Relaxed point defects in GeSn3O8 (P2)

Each is one defect in a periodic cell, named by the atoms that it adds and removes. Nearby atoms may have rearranged, and its site needn't be the most stable one. Unless it was free, the lattice is the bulk crystal's, which may come from another functional.

O in place of one Sn atom (Ge8O65Sn23, charge +1, atomic moments summing to 0.8 μB), loosely relaxed in r2SCAN:
96
Lattice="9.2684 -5.6379 -0.0762 -9.2684 -5.6379 0.0762 0.138 -5.6379 -10.2433" pbc="T T T"
Ge -4.444 -10.438 -10.177
Ge 4.8 -10.242 -10.172
Sn -2.239 -7.512 -10.21
O 1.592 -11.846 -9.591
O 1.229 -14.858 -9.474
O 5.728 -11.793 -9.475
O 1.301 -9.15 -9.456
O -3.273 -9.185 -9.384
O 5.961 -9.066 -9.417
O 1.13 -6.233 -9.424
O -3.396 -11.832 -9.33
O 8.297 -10.682 -8.751
O -0.764 -10.679 -8.717
O 3.734 -10.598 -8.657
O 3.609 -13.562 -8.569
O -5.536 -10.694 -8.635
O -1.076 -13.518 -8.542
O -1.15 -7.869 -8.537
O 3.469 -7.855 -8.549
Sn 4.722 -12.184 -7.701
Sn -2.172 -9.459 -7.657
Sn 7.085 -9.451 -7.7
Sn -6.821 -9.406 -7.737
Sn 2.413 -9.414 -7.683
Sn 0.105 -6.522 -7.681
Sn -4.528 -12.185 -7.629
Sn 0.097 -12.192 -7.638
O 1.417 -13.467 -6.917
O 6.04 -7.845 -6.902
O -3.226 -7.844 -6.824
O 1.36 -7.849 -6.846
O 1.13 -4.966 -6.752
O 1.135 -10.661 -6.727
O -3.499 -10.65 -6.67
O 5.743 -10.639 -6.737
O -0.99 -11.794 -5.973
O 3.652 -11.8 -5.981
O 3.542 -9.111 -5.959
O 8.203 -9.1 -6
O -0.968 -6.155 -5.968
O 3.684 -6.2 -5.974
O -5.727 -9.138 -5.918
O -1.065 -9.128 -5.938
Sn 7.011 -7.507 -5.175
Ge -4.58 -10.371 -5.098
Ge 0.077 -10.367 -5.103
Ge 4.671 -10.372 -5.14
Sn -6.874 -7.541 -5.084
Sn -2.251 -7.508 -5.101
Sn 2.372 -7.538 -5.122
Ge 0.092 -4.731 -5.139
O 5.83 -9.104 -4.359
O 1.082 -11.839 -4.312
O -3.436 -9.13 -4.268
O 1.227 -9.138 -4.294
O 1.115 -6.16 -4.303
O 5.747 -6.159 -4.298
O 1.224 -3.471 -4.324
O -3.535 -6.157 -4.237
O 3.627 -5.021 -3.557
O -1.002 -10.648 -3.534
O 3.633 -10.606 -3.53
O 7.996 -7.846 -3.457
O -0.977 -5.004 -3.54
O -5.863 -7.849 -3.361
O -1.274 -7.844 -3.381
O 3.36 -7.837 -3.378
Sn 0.027 -12.185 -2.579
Sn 0.053 -6.551 -2.58
Sn 4.65 -6.552 -2.622
Sn -2.322 -3.812 -2.583
Sn 2.355 -3.775 -2.595
Sn -2.329 -9.459 -2.548
Sn 2.316 -9.399 -2.469
Sn -4.609 -6.523 -2.524
O -3.348 -7.866 -1.672
O 1.184 -7.907 -1.727
O 5.846 -7.879 -1.741
O 1.295 -2.218 -1.732
O 1.036 -10.694 -1.572
O 1.03 -4.955 -1.622
O 5.542 -5.035 -1.567
O -3.525 -5.048 -1.531
O 8.166 -6.192 -0.951
O -1.199 -3.423 -0.867
O -1.223 -9.18 -0.822
O 3.545 -9.225 -0.816
O -5.628 -6.234 -0.78
O -0.944 -6.162 -0.793
O 3.47 -3.498 -0.826
O 3.257 -6.179 -0.741
Ge -0.042 -4.592 -0.117
Ge -0.056 -10.436 -0.031
Sn -2.265 -7.517 0.003
O 2.336 -6.962 -0.03
Sn 2.315 -1.875 -0.02

O in place of one Sn atom (Ge8O65Sn23, charge -1, atomic moments summing to 0.9 μB), loosely relaxed in r2SCAN:
96
Lattice="9.2684 -5.6379 -0.0762 -9.2684 -5.6379 0.0762 0.138 -5.6379 -10.2433" pbc="T T T"
Sn -2.221 -13.114 -10.205
Sn 2.547 -13.082 -10.211
Ge 0.136 -10.365 -10.227
Sn -2.187 -7.53 -10.216
O 1.532 -14.945 -9.47
O 5.926 -9.087 -9.471
O 1.093 -6.258 -9.451
O 1.158 -11.82 -9.414
O 5.852 -11.766 -9.437
O -3.337 -9.135 -9.401
O 1.308 -9.134 -9.428
O -3.578 -11.758 -9.344
O -5.776 -10.63 -8.79
O -0.931 -10.646 -8.658
O 3.738 -10.592 -8.707
O 8.375 -10.615 -8.743
O 3.595 -13.419 -8.608
O -1.173 -13.468 -8.536
O -1.148 -7.828 -8.508
O 3.448 -7.795 -8.542
O -6.913 -9.755 -8.334
Sn 0.117 -12.173 -7.662
Sn 4.754 -12.148 -7.697
Sn 2.426 -9.426 -7.693
Sn 7.056 -9.413 -7.742
Sn -4.599 -12.11 -7.59
Sn -2.203 -9.422 -7.647
Sn 0.117 -6.487 -7.64
O 1.321 -13.505 -6.937
O 5.989 -7.806 -6.921
O 1.365 -7.85 -6.843
O -3.223 -7.823 -6.811
O -3.54 -10.612 -6.691
O 1.103 -10.597 -6.72
O 5.754 -10.604 -6.746
O 1.101 -5.077 -6.572
O -1.01 -11.776 -5.971
O 3.656 -11.783 -6.002
O 3.544 -9.099 -5.968
O 8.139 -9.111 -6.003
O -5.604 -9.088 -5.857
O -1.081 -9.121 -5.915
O -1.023 -6.178 -5.935
O 3.68 -6.183 -5.939
Ge 4.679 -10.364 -5.16
Sn -6.873 -7.67 -5.233
Sn 6.997 -7.501 -5.195
Ge 0.086 -10.38 -5.127
Ge -4.586 -10.303 -5.066
Sn -2.252 -7.534 -5.073
Sn 2.366 -7.5 -5.127
Ge 0.049 -4.724 -5.114
O 1.123 -11.846 -4.35
O 1.225 -9.123 -4.289
O 5.837 -9.107 -4.348
O 5.757 -6.137 -4.316
O 1.184 -3.489 -4.282
O -3.365 -9.115 -4.217
O -3.532 -6.166 -4.24
O 1.1 -6.195 -4.22
O 3.656 -10.605 -3.561
O -0.955 -10.638 -3.533
O 8.013 -7.838 -3.48
O -0.991 -5.008 -3.515
O 3.656 -4.989 -3.544
O -5.932 -7.822 -3.378
O -1.209 -7.844 -3.355
O 3.38 -7.815 -3.405
Sn 0.076 -12.193 -2.636
Sn 2.346 -9.415 -2.564
Sn -4.633 -6.554 -2.561
Sn 4.689 -6.509 -2.612
Sn -2.285 -3.791 -2.556
Sn 2.343 -3.786 -2.594
Sn -2.24 -9.438 -2.515
Sn 0.048 -6.53 -2.514
O 5.922 -7.851 -1.764
O -3.325 -7.833 -1.685
O 1.273 -2.23 -1.719
O 1.054 -10.665 -1.594
O 1.302 -7.858 -1.623
O -3.567 -5.022 -1.571
O 1.056 -4.994 -1.564
O 5.712 -4.982 -1.615
O 8.193 -6.206 -0.994
O 3.517 -9.081 -0.888
O 3.623 -6.117 -0.899
O 3.492 -3.457 -0.862
O -1.117 -9.137 -0.773
O -5.69 -6.16 -0.847
O -1.062 -6.161 -0.825
O -1.165 -3.49 -0.808
Ge -4.617 -4.687 -0.05
Ge -0.067 -10.512 -0.049
Ge 4.651 -4.706 -0.041
Sn 2.321 -1.886 -0.034

O in place of one Sn atom (Ge8O65Sn23, charge -3, atomic moments summing to 0.9 μB), loosely relaxed in r2SCAN:
96
Lattice="9.2684 -5.6379 -0.0762 -9.2684 -5.6379 0.0762 0.138 -5.6379 -10.2433" pbc="T T T"
Ge 0.154 -16 -10.236
Sn -2.092 -13.087 -10.17
Sn 2.386 -13.082 -10.201
Ge 0.191 -10.423 -10.219
Ge -4.507 -10.35 -10.169
Sn -2.153 -7.563 -10.221
Sn 2.471 -7.533 -10.248
O 1.33 -14.784 -9.465
O 5.843 -11.828 -9.462
O 1.271 -11.673 -9.47
O 5.887 -9.141 -9.508
O -3.503 -11.806 -9.358
O -3.354 -9.108 -9.38
O 1.298 -9.068 -9.439
O 1.194 -6.177 -9.413
O -1.018 -10.575 -8.927
O 8.365 -10.683 -8.752
O 3.749 -10.646 -8.686
O -1.154 -13.57 -8.554
O 3.526 -13.486 -8.582
O -5.584 -10.627 -8.595
O 3.461 -7.875 -8.521
O -1.145 -7.843 -8.499
Sn 7.078 -9.402 -7.809
Sn 4.787 -12.184 -7.739
Sn -2.103 -9.53 -7.686
Sn 2.338 -9.546 -7.712
Sn 0.13 -6.536 -7.689
Sn -4.553 -12.168 -7.637
Sn -6.88 -9.364 -7.601
O -1.45 -11.641 -6.97
O 1.381 -13.509 -6.857
O 5.927 -7.893 -6.854
O 5.803 -10.647 -6.756
O -3.222 -7.888 -6.838
O 1.382 -7.857 -6.848
O -3.553 -10.607 -6.669
O 1.129 -5.025 -6.704
O 1.137 -10.622 -6.599
O 3.717 -11.828 -6.009
O 3.558 -9.155 -5.972
O 8.136 -9.174 -5.997
O -0.951 -6.204 -5.964
O 3.672 -6.19 -5.98
O -5.686 -9.14 -5.869
O -1.067 -9.137 -5.903
O -0.965 -11.858 -5.74
Ge 4.698 -10.414 -5.18
Ge -4.56 -10.362 -5.08
Ge 0.192 -10.303 -5.11
Sn 6.938 -7.675 -5.143
Sn 2.421 -7.553 -5.15
Sn -6.944 -7.494 -5.139
Sn -2.239 -7.545 -5.119
Ge 0.075 -4.738 -5.146
O 5.835 -9.196 -4.291
O 1.14 -6.185 -4.307
O 5.758 -6.201 -4.325
O 1.201 -3.495 -4.31
O 1.117 -11.793 -4.244
O -3.39 -9.135 -4.245
O 1.26 -9.066 -4.228
O -3.517 -6.202 -4.237
O 3.649 -10.655 -3.569
O -0.989 -5.025 -3.573
O 3.67 -4.999 -3.571
O -0.947 -10.604 -3.524
O 8.035 -7.862 -3.469
O -5.877 -7.823 -3.406
O -1.214 -7.84 -3.407
O 3.445 -7.85 -3.426
Sn 0.027 -12.16 -2.555
Sn 0.077 -6.527 -2.595
Sn 4.69 -6.522 -2.588
Sn 2.356 -3.769 -2.617
Sn -2.25 -9.412 -2.516
Sn 2.399 -9.429 -2.525
Sn -4.597 -6.545 -2.511
Sn -2.243 -3.844 -2.5
O 5.95 -7.857 -1.779
O -3.297 -7.82 -1.654
O 1.339 -7.831 -1.734
O 1.058 -4.963 -1.668
O 1.331 -2.175 -1.744
O 1.071 -10.641 -1.582
O 5.708 -4.993 -1.64
O -3.588 -5.005 -1.531
O -1.034 -6.162 -0.946
O 3.624 -6.17 -0.882
O 8.233 -6.177 -0.918
O 3.483 -3.481 -0.882
O -1.091 -3.434 -0.878
O -1.116 -9.13 -0.83
O 3.499 -9.1 -0.826
O -5.681 -6.166 -0.801
Ge 4.635 -4.736 -0.046

Ge in place of one O atom (Ge9O63Sn24, charge +2), loosely relaxed in r2SCAN:
96
Lattice="9.2684 -5.6379 -0.0762 -9.2684 -5.6379 0.0762 0.138 -5.6379 -10.2433" pbc="T T T"
Ge -0.497 -10.479 -10.169
Sn 2.5 -7.487 -10.208
Ge 1.808 -10.78 -10.145
O 1.295 -14.806 -9.419
O -3.459 -11.857 -9.399
O 5.839 -11.798 -9.358
O 5.898 -9.177 -9.426
O -3.329 -9.149 -9.393
O 1.173 -6.199 -9.375
O 1.512 -9.122 -9.315
O 3.6 -10.694 -8.71
O 8.336 -10.675 -8.738
O -1.103 -13.532 -8.569
O -5.544 -10.669 -8.639
O 3.532 -13.562 -8.533
O -1.173 -10.79 -8.505
O -1.132 -7.919 -8.55
O 3.565 -7.848 -8.512
Sn 4.69 -12.166 -7.693
Sn 7.078 -9.474 -7.707
Sn 0.086 -6.547 -7.671
Sn -4.487 -12.14 -7.631
Sn -6.841 -9.48 -7.621
Sn -2.285 -9.362 -7.593
Sn -0.041 -12.212 -7.523
Sn 2.514 -9.368 -7.543
O 1.399 -13.429 -6.931
O 6.09 -7.808 -6.923
O 1.066 -10.628 -6.764
O 5.687 -10.595 -6.761
O -3.271 -7.78 -6.784
O 1.388 -7.813 -6.813
O 1.099 -4.991 -6.705
O -3.529 -10.606 -6.646
O 3.63 -11.753 -5.994
O 8.201 -9.085 -6.009
O -1.01 -6.129 -5.974
O 3.671 -6.135 -6.002
O -1.009 -11.776 -5.86
O -5.735 -9.089 -5.899
O -1.086 -9.085 -5.918
O 3.592 -9.06 -5.884
Ge 4.702 -10.368 -5.139
Ge -4.571 -10.334 -5.088
Ge 0.062 -10.329 -5.091
Sn -6.895 -7.485 -5.097
Sn -2.241 -7.492 -5.079
Sn 6.996 -7.516 -5.15
Sn 2.394 -7.444 -5.11
Ge 0.061 -4.712 -5.123
O 5.841 -9.102 -4.367
O 1.214 -3.438 -4.353
O 1.118 -11.79 -4.28
O -3.405 -9.104 -4.281
O 1.229 -9.103 -4.329
O 1.077 -6.148 -4.307
O 5.753 -6.148 -4.328
O -3.506 -6.134 -4.238
O 3.665 -10.634 -3.568
O 3.68 -4.983 -3.598
O -0.948 -10.633 -3.511
O 8.035 -7.855 -3.459
O -0.948 -4.977 -3.495
O -5.854 -7.808 -3.387
O -1.255 -7.834 -3.37
O 3.362 -7.824 -3.4
Sn 2.388 -3.74 -2.689
Sn -2.273 -9.455 -2.569
Sn 2.326 -9.469 -2.605
Sn 0.057 -6.564 -2.586
Sn 4.686 -6.533 -2.641
Sn -2.343 -3.796 -2.595
Sn 0.055 -12.201 -2.548
Sn -4.576 -6.523 -2.53
O 5.912 -7.856 -1.791
O 1.308 -5.134 -1.752
O -3.437 -7.949 -1.693
O 1.258 -7.918 -1.727
O 1.321 -2.267 -1.682
O 1.071 -10.688 -1.566
O 5.741 -5.033 -1.628
O -3.566 -5.023 -1.543
O 3.489 -9.192 -0.882
O -1.177 -6.3 -0.912
O 3.773 -6.299 -0.854
O 8.244 -6.217 -0.903
O -1.182 -9.172 -0.811
O -5.653 -6.218 -0.814
O 3.333 -3.736 -0.762
O -1.292 -3.47 -0.846
Ge 4.738 -4.815 -0.068
Ge -0.005 -10.404 -0.001
Sn -2.404 -7.654 0.011
Sn 2.387 -7.662 -0.031
Ge -4.622 -4.766 0.038
Sn -2.37 -1.859 0.012

Ge in place of one O atom (Ge9O63Sn24, charge +4), loosely relaxed in r2SCAN:
96
Lattice="9.2684 -5.6379 -0.0762 -9.2684 -5.6379 0.0762 0.138 -5.6379 -10.2433" pbc="T T T"
Ge 0.086 -16.06 -10.238
Sn 2.426 -13.474 -10.229
Sn -2.178 -13.176 -10.211
Ge 2.37 -10.907 -10.246
Ge -4.458 -10.411 -10.204
Ge -0.282 -10.247 -10.205
Sn -2.235 -7.492 -10.22
O 1.277 -9.516 -9.478
O 1.256 -14.882 -9.351
O 5.808 -11.779 -9.386
O -3.313 -9.155 -9.4
O 5.932 -9.09 -9.42
O 1.101 -6.25 -9.383
O -3.44 -11.831 -9.349
O -5.583 -10.717 -8.661
O 3.566 -10.681 -8.733
O 8.289 -10.688 -8.738
O -0.965 -10.73 -8.604
O -1.117 -7.945 -8.57
O 3.41 -7.909 -8.581
O 3.528 -13.604 -8.534
O -1.104 -13.52 -8.531
Sn 4.69 -12.206 -7.696
Sn 7.078 -9.457 -7.686
Sn -4.553 -12.194 -7.643
Sn -2.262 -9.423 -7.616
Sn 0.037 -6.541 -7.65
Sn 0 -12.23 -7.521
Sn -6.82 -9.526 -7.548
Sn 2.419 -9.405 -7.539
O 1.419 -13.456 -6.907
O 6.031 -7.829 -6.921
O 5.668 -10.606 -6.8
O -3.242 -7.806 -6.824
O 1.339 -7.836 -6.833
O 1.073 -10.66 -6.722
O -3.551 -10.633 -6.674
O 1.077 -5.012 -6.684
O 3.622 -11.754 -6.019
O 8.181 -9.081 -5.991
O 3.632 -6.133 -6.021
O -1.033 -11.764 -5.896
O -5.72 -9.089 -5.861
O -1.094 -9.098 -5.929
O 3.562 -9.062 -5.928
O -1.014 -6.133 -5.938
Ge 4.695 -10.358 -5.172
Sn 6.973 -7.496 -5.169
Ge -4.558 -10.34 -5.083
Ge 0.038 -10.332 -5.085
Sn -6.889 -7.464 -5.076
Sn -2.254 -7.51 -5.091
Sn 2.369 -7.451 -5.118
Ge 0.037 -4.712 -5.104
O 5.823 -9.092 -4.386
O 1.1 -11.782 -4.272
O -3.411 -9.095 -4.262
O 1.21 -9.097 -4.335
O -3.511 -6.135 -4.272
O 1.108 -6.114 -4.259
O 5.722 -6.139 -4.333
O 1.184 -3.42 -4.349
O 3.675 -10.641 -3.585
O 3.651 -4.983 -3.568
O -0.97 -10.618 -3.513
O 7.992 -7.825 -3.461
O -0.946 -4.963 -3.46
O -5.87 -7.807 -3.351
O -1.258 -7.796 -3.356
O 3.362 -7.839 -3.414
Sn 2.33 -3.741 -2.711
Sn 0.022 -12.181 -2.558
Sn 2.324 -9.492 -2.638
Sn -2.253 -9.414 -2.557
Sn -4.545 -6.522 -2.557
Sn 0.068 -6.548 -2.565
Sn 4.66 -6.537 -2.647
Sn -2.365 -3.775 -2.615
O 5.872 -7.853 -1.757
O -3.373 -7.895 -1.65
O 1.281 -7.915 -1.742
O 5.747 -5.024 -1.659
O 1.301 -2.256 -1.679
O 1.154 -5.01 -1.567
O 1.07 -10.696 -1.547
O -3.501 -5.047 -1.528
O 3.49 -9.22 -0.889
O 8.194 -6.181 -0.922
O -1.223 -3.386 -0.895
O -1.165 -9.126 -0.794
O -5.6 -6.218 -0.827
O 3.674 -6.225 -0.838
O -0.898 -6.201 -0.728
O 3.334 -3.767 -0.724
Ge 4.908 -4.723 -0.08
Sn 2.331 -1.753 -0.031

Ge in place of one O atom (Ge9O63Sn24, charge +6), loosely relaxed in r2SCAN:
96
Lattice="9.2684 -5.6379 -0.0762 -9.2684 -5.6379 0.0762 0.138 -5.6379 -10.2433" pbc="T T T"
Ge 0.026 -16.046 -10.203
Sn -2.122 -13.152 -10.209
Ge -0.403 -10.265 -10.116
O 5.72 -11.761 -9.468
O 1.242 -14.857 -9.354
O 1.227 -9.847 -9.444
O -3.328 -9.15 -9.41
O -3.411 -11.839 -9.327
O 5.971 -8.999 -9.35
O 1.011 -6.173 -9.311
O -5.649 -10.769 -8.752
O 3.426 -10.74 -8.74
O 8.211 -10.691 -8.724
O 3.335 -7.913 -8.663
O 3.472 -13.597 -8.565
O -1.13 -7.959 -8.578
O -1.066 -13.525 -8.518
O -1.064 -10.751 -8.531
Sn -4.585 -12.217 -7.653
Sn 4.655 -12.179 -7.729
Sn -2.315 -9.401 -7.589
Sn 7.103 -9.424 -7.621
Sn -0.032 -6.537 -7.602
Sn -6.844 -9.537 -7.527
Sn 2.367 -9.413 -7.543
Sn -0.064 -12.237 -7.426
O 1.415 -13.431 -6.911
O 1.306 -7.832 -6.851
O 6.036 -7.795 -6.908
O 5.633 -10.569 -6.846
O -3.259 -7.756 -6.847
O 1.024 -10.657 -6.687
O -3.608 -10.621 -6.691
O 1.031 -4.991 -6.677
O 3.612 -11.728 -6.05
O 3.544 -9.043 -5.959
O 3.599 -6.119 -6.047
O -5.735 -9.078 -5.864
O -1.124 -9.08 -5.915
O 8.186 -9.038 -5.944
O -1.051 -6.089 -5.912
O -1.068 -11.741 -5.813
Ge 4.693 -10.339 -5.207
Ge -4.577 -10.338 -5.086
Ge 0.01 -10.318 -5.066
Sn -2.251 -7.503 -5.091
Sn 6.936 -7.479 -5.129
Sn -6.889 -7.421 -5.092
Sn 2.358 -7.443 -5.143
Ge 0.038 -4.689 -5.075
O 1.18 -9.073 -4.352
O 5.815 -9.085 -4.383
O -3.422 -9.083 -4.267
O -3.481 -6.109 -4.315
O 1.114 -6.108 -4.274
O 5.689 -6.128 -4.317
O 1.172 -3.367 -4.348
O 1.132 -11.746 -4.221
O 3.72 -10.66 -3.615
O 3.645 -4.983 -3.559
O -0.922 -10.606 -3.457
O 3.319 -7.859 -3.422
O -5.853 -7.776 -3.377
O 7.982 -7.809 -3.428
O -0.894 -4.948 -3.419
O -1.267 -7.761 -3.329
Sn 2.347 -3.687 -2.76
Sn 2.302 -9.575 -2.729
Sn 4.608 -6.57 -2.65
Sn -2.249 -9.416 -2.588
Sn -4.461 -6.55 -2.613
Sn 0.13 -6.558 -2.562
Sn -2.347 -3.775 -2.626
Sn 0.046 -12.213 -2.529
O 1.255 -8.013 -1.706
O 5.837 -7.865 -1.749
O 5.755 -5.09 -1.686
O -3.361 -7.945 -1.621
O 1.296 -5.035 -1.609
O 1.372 -2.263 -1.574
O 1.16 -10.779 -1.462
O -3.355 -5.126 -1.531
O 3.614 -9.358 -1.036
O -5.45 -6.242 -0.878
O 8.195 -6.183 -0.916
O -1.207 -3.389 -0.883
O -1.196 -9.153 -0.785
O 3.384 -6.419 -0.782
O 3.556 -3.772 -0.783
O -0.758 -6.238 -0.656
Ge 2.418 -5.012 -0.151
Sn 2.451 -8.104 -0.098
Ge 5.116 -4.589 -0.105
Ge -4.48 -4.829 -0.006
Sn -2.379 -1.85 0.012
Sn -6.938 -7.026 0.056

Ge in place of one O atom (Ge9O63Sn24, charge +5, atomic moments summing to 0.7 μB), loosely relaxed in r2SCAN:
96
Lattice="9.2684 -5.6379 -0.0762 -9.2684 -5.6379 0.0762 0.138 -5.6379 -10.2433" pbc="T T T"
Ge 0.073 -16.05 -10.231
Sn -2.154 -13.171 -10.21
Ge -0.364 -10.243 -10.133
O 1.244 -9.635 -9.474
O 1.266 -14.864 -9.366
O 5.779 -11.779 -9.409
O -3.311 -9.158 -9.404
O 5.947 -9.058 -9.389
O 1.079 -6.221 -9.364
O -3.431 -11.844 -9.343
O -5.598 -10.732 -8.69
O 3.51 -10.707 -8.742
O 8.269 -10.69 -8.737
O -1.113 -7.963 -8.58
O 3.385 -7.917 -8.607
O 3.511 -13.595 -8.547
O -1.087 -13.531 -8.527
O -1.025 -10.745 -8.549
Sn 4.675 -12.188 -7.707
Sn 7.09 -9.45 -7.662
Sn -4.563 -12.205 -7.646
Sn -2.29 -9.404 -7.595
Sn 0.017 -6.543 -7.641
Sn -0.034 -12.244 -7.475
Sn -6.828 -9.53 -7.548
Sn 2.397 -9.42 -7.546
O 1.425 -13.441 -6.916
O 6.039 -7.814 -6.915
O 5.647 -10.583 -6.819
O -3.246 -7.774 -6.828
O 1.329 -7.839 -6.843
O 1.046 -10.662 -6.709
O -3.575 -10.626 -6.676
O 1.06 -5.004 -6.686
O 3.616 -11.738 -6.03
O 8.188 -9.059 -5.977
O 3.62 -6.125 -6.031
O -1.053 -11.754 -5.857
O -5.725 -9.08 -5.868
O -1.107 -9.087 -5.917
O 3.551 -9.053 -5.941
O -1.032 -6.111 -5.938
Ge 4.692 -10.344 -5.185
Ge -4.565 -10.333 -5.085
Ge 0.025 -10.325 -5.077
Sn -2.247 -7.502 -5.085
Sn 6.954 -7.491 -5.149
Sn -6.89 -7.442 -5.087
Sn 2.363 -7.445 -5.13
Ge 0.038 -4.704 -5.096
O 5.816 -9.087 -4.381
O 1.181 -3.398 -4.358
O 1.107 -11.767 -4.254
O -3.415 -9.087 -4.26
O 1.197 -9.087 -4.34
O -3.498 -6.121 -4.287
O 1.102 -6.117 -4.268
O 5.71 -6.131 -4.323
O 3.695 -10.648 -3.595
O 3.651 -4.984 -3.569
O -0.958 -10.612 -3.491
O -5.865 -7.791 -3.366
O 3.341 -7.846 -3.421
O 7.987 -7.82 -3.449
O -0.923 -4.956 -3.445
O -1.269 -7.777 -3.332
Sn 2.313 -9.525 -2.674
Sn 4.638 -6.555 -2.651
Sn 2.339 -3.719 -2.741
Sn -2.262 -9.42 -2.56
Sn -4.51 -6.535 -2.578
Sn 0.09 -6.547 -2.554
Sn -2.358 -3.778 -2.618
Sn 0.027 -12.193 -2.545
O 5.858 -7.861 -1.754
O 1.281 -7.942 -1.721
O 5.727 -5.051 -1.654
O -3.381 -7.923 -1.631
O 1.226 -5.032 -1.606
O 1.326 -2.264 -1.646
O 1.097 -10.722 -1.524
O -3.436 -5.087 -1.525
O 3.546 -9.283 -0.95
O -5.547 -6.223 -0.851
O 8.194 -6.18 -0.919
O -1.215 -3.387 -0.893
O -1.178 -9.138 -0.792
O 3.578 -6.323 -0.825
O -0.827 -6.215 -0.676
O 3.403 -3.77 -0.743
Ge 2.304 -5.15 -0.091
Ge 4.971 -4.674 -0.066
Sn 2.392 -7.928 -0.045
Ge -4.548 -4.802 0.027
Sn -2.375 -1.851 0.018
Sn 2.339 -1.636 -0.03

Sn in place of one O atom (Ge8O63Sn25, charge +2), loosely relaxed in r2SCAN:
96
Lattice="9.2684 -5.6379 -0.0762 -9.2684 -5.6379 0.0762 0.138 -5.6379 -10.2433" pbc="T T T"
O 1.216 -14.666 -9.577
O 5.83 -11.788 -9.465
O 1.262 -9.073 -9.467
O 5.907 -9.083 -9.549
O -3.445 -11.781 -9.371
O 1.194 -11.756 -9.404
O -3.342 -9.105 -9.413
O 1.182 -6.113 -9.377
O -5.505 -10.619 -8.702
O -0.915 -10.647 -8.69
O 3.737 -10.647 -8.731
O 3.42 -13.483 -8.587
O 8.434 -10.575 -8.642
O -1.207 -7.888 -8.55
O 3.434 -7.832 -8.555
O -1.197 -13.456 -8.517
Sn -6.97 -9.462 -7.865
Sn 4.742 -12.207 -7.768
Sn 2.386 -9.475 -7.794
Sn 6.923 -9.393 -7.849
Sn 0.052 -6.628 -7.759
Sn 0.116 -12.172 -7.686
Sn -4.593 -12.126 -7.679
Sn -2.231 -9.486 -7.695
O 1.373 -7.817 -6.851
O 5.876 -7.818 -6.914
O 1.366 -13.476 -6.792
O 5.771 -10.674 -6.795
O -3.326 -7.936 -6.824
O 1.115 -10.63 -6.707
O -3.533 -10.671 -6.64
O 3.571 -9.227 -6.07
O 7.965 -9.01 -6.134
O -1.105 -6.263 -6.1
O -1.008 -11.798 -5.99
O 3.708 -11.835 -6.038
O -1.1 -9.148 -5.958
O 3.535 -6.226 -5.949
O -5.684 -9.182 -5.748
Sn 1.944 -4.881 -5.48
Ge 4.746 -10.423 -5.199
Sn 6.937 -7.462 -5.223
Ge -0.508 -4.725 -5.231
Ge 0.029 -10.41 -5.122
Sn 2.45 -7.862 -5.109
Sn -2.28 -7.607 -5.116
Ge -4.409 -10.319 -5.026
Sn -6.842 -7.404 -5.014
O 5.867 -9.145 -4.396
O 1.056 -11.819 -4.275
O 1.218 -9.244 -4.264
O -3.487 -6.185 -4.285
O 5.703 -6.156 -4.309
O -3.362 -9.109 -4.199
O 1.326 -6.424 -4.237
O 1.401 -3.357 -4.181
O 3.655 -10.679 -3.627
O 3.583 -5.003 -3.624
O -1.038 -10.671 -3.541
O 8.033 -7.877 -3.549
O -1.085 -5.062 -3.542
O 3.509 -7.985 -3.415
O -1.184 -7.851 -3.426
O -5.773 -7.809 -3.326
Sn -0.01 -12.188 -2.563
Sn 0.088 -6.535 -2.593
Sn 4.612 -6.531 -2.604
Sn -2.313 -3.758 -2.556
Sn 2.382 -9.517 -2.518
Sn -2.235 -9.423 -2.491
Sn -4.537 -6.5 -2.532
Sn 2.43 -3.704 -2.475
O 1.342 -7.854 -1.777
O 5.934 -7.806 -1.809
O -3.279 -7.809 -1.702
O 5.641 -4.971 -1.672
O 1.302 -2.156 -1.699
O 1.016 -10.662 -1.579
O -3.559 -4.976 -1.555
O 1.061 -4.967 -1.632
O -0.992 -6.151 -0.881
O 8.204 -6.159 -0.897
O 3.576 -6.118 -0.905
O -1.158 -3.461 -0.857
O -1.169 -9.105 -0.788
O 3.495 -9.097 -0.841
O -5.666 -6.122 -0.845
O 3.507 -3.424 -0.799
Sn 2.306 -7.453 -0.068
Ge 4.643 -4.72 -0.062
Ge -0.036 -10.354 -0.02
Sn -2.29 -7.439 0.002
Ge -4.608 -4.712 0.009
Ge -0.003 -4.709 -0.038
Sn -2.345 -1.895 -0.011
Sn 2.331 -1.796 -0.022
